Relaxed structures: In0.8125Ga0.1875As/Al0.625Ga0.375As0.375Sb0.625 on In0.75Al0.25As(001)

Each layer is strained to the substrate's lattice, and an alloy is one quasirandom cell.

Bulk Al0.625Ga0.375As0.375Sb0.625, strained in its (001) plane (10 Al, 6 As, 6 Ga and 10 Sb atoms), relaxed in r2SCAN+rVV10:
32
Lattice="8.4584 0 0 0 8.4584 0 0 0 11.8803" pbc="T T T"
Ga 4.217 4.112 0.627
Ga 4.128 0.103 0.724
Ga 8.457 4.23 0.68
Al 0.123 0.003 0.808
As 2.129 0.045 2.227
Sb 6.335 0.036 2.223
Sb 2.111 4.198 2.217
Sb 6.338 4.185 2.21
Al 2.128 6.465 3.623
Al 2.021 2.005 3.736
Al 6.327 6.337 3.738
Al 6.46 2.112 3.853
Sb 4.203 2.085 5.242
As 0.05 2.071 5.259
Sb 0.038 6.366 5.258
Sb 4.189 6.377 5.266
Al 0.12 4.102 6.689
Ga 4.117 4.216 6.741
Al 0.01 0.108 6.789
Al 4.225 0.018 6.864
As 2.111 0.036 8.172
As 6.349 0.051 8.166
As 2.115 4.186 8.171
Sb 6.335 4.198 8.169
Al 2.106 6.341 9.459
Ga 2.191 2.109 9.589
Al 6.351 6.474 9.567
Ga 6.242 2.02 9.678
Sb 0.018 2.085 11.086
As 4.187 2.076 11.081
Sb 0.036 6.379 11.081
Sb 4.193 6.369 11.089

A superlattice of the two layers (15 Al, 32 As, 14 Ga, 19 In and 16 Sb atoms), relaxed in r2SCAN:
96
Lattice="8.4584 0 0 0 8.4584 0 0 0 35.8943" pbc="T T T"
In 8.457 4.185 0.698
In 8.426 0.034 0.788
Ga 4.226 4.248 0.816
In 4.254 8.446 0.862
As 2.183 4.218 2.179
As 6.274 4.313 2.231
As 2.1 0.012 2.316
As 6.349 8.365 2.413
In 2.149 2.158 3.796
In 6.313 2.162 3.783
In 2.122 6.301 3.771
Ga 6.326 6.287 3.766
As 8.355 6.318 5.184
As 8.457 2.122 5.272
As 4.321 6.239 5.251
As 4.235 2.213 5.37
Ga 4.252 4.251 6.749
In 8.445 4.243 6.775
In 4.247 8.427 6.753
In 8.437 8.43 6.77
As 2.226 4.243 8.176
As 6.239 4.23 8.203
As 2.129 8.449 8.297
As 6.326 8.456 8.325
In 2.163 2.16 9.804
In 6.302 2.156 9.805
In 2.162 6.301 9.798
In 6.298 6.301 9.8
As 8.449 2.138 11.301
As 8.457 6.314 11.264
As 4.248 2.221 11.434
As 4.233 6.241 11.406
In 4.247 8.445 12.843
In 8.432 8.433 12.799
In 8.427 4.249 12.856
Ga 4.257 4.251 12.863
As 2.214 4.236 14.237
As 2.101 8.452 14.313
As 6.243 4.327 14.37
As 6.347 8.352 14.405
In 2.129 2.138 15.793
In 6.326 2.109 15.824
In 2.147 6.32 15.817
Ga 6.309 6.345 15.849
As 8.378 6.338 17.246
As 0.013 2.12 17.334
As 4.308 6.357 17.343
As 4.213 2.098 17.374
Ga 8.443 4.253 18.606
Al 0.064 8.44 18.619
Ga 4.177 0.013 18.729
Ga 4.243 4.219 18.671
As 2.074 0.001 20.087
Sb 6.382 0.013 20.188
Sb 2.085 4.236 20.161
Sb 6.374 4.203 20.202
Al 2.009 1.984 21.606
Al 2.091 6.485 21.567
Al 6.359 6.342 21.72
Al 6.474 2.102 21.793
Sb 4.188 2.075 23.135
As 0.068 2.065 23.18
Sb 0.048 6.369 23.239
Sb 4.178 6.383 23.181
Al 0.127 4.089 24.622
Ga 4.108 4.21 24.644
Al 0.017 0.117 24.726
Al 4.22 0.022 24.776
As 2.116 0.038 26.092
As 6.345 0.056 26.078
As 2.118 4.184 26.093
Sb 6.332 4.196 26.081
Al 2.108 6.345 27.373
Ga 2.19 2.107 27.501
Al 6.354 6.48 27.479
Ga 6.245 2.017 27.59
Sb 0.022 2.074 29.001
As 4.185 2.073 28.975
Sb 0.042 6.398 29
Sb 4.192 6.372 28.995
Ga 4.215 4.103 30.391
Ga 4.115 0.114 30.502
Ga 0.003 4.231 30.453
Al 0.135 0.011 30.635
Sb 6.308 0.049 31.999
Sb 2.119 4.187 31.983
Sb 6.331 4.175 31.958
As 2.156 0.067 32.059
Al 2.167 6.441 33.392
Al 6.28 6.329 33.465
Al 2.042 2.044 33.578
Al 6.443 2.123 33.624
Sb 0.012 6.373 34.896
As 0.013 2.078 35.008
Sb 4.242 2.188 35.096
Sb 4.202 6.279 35.058
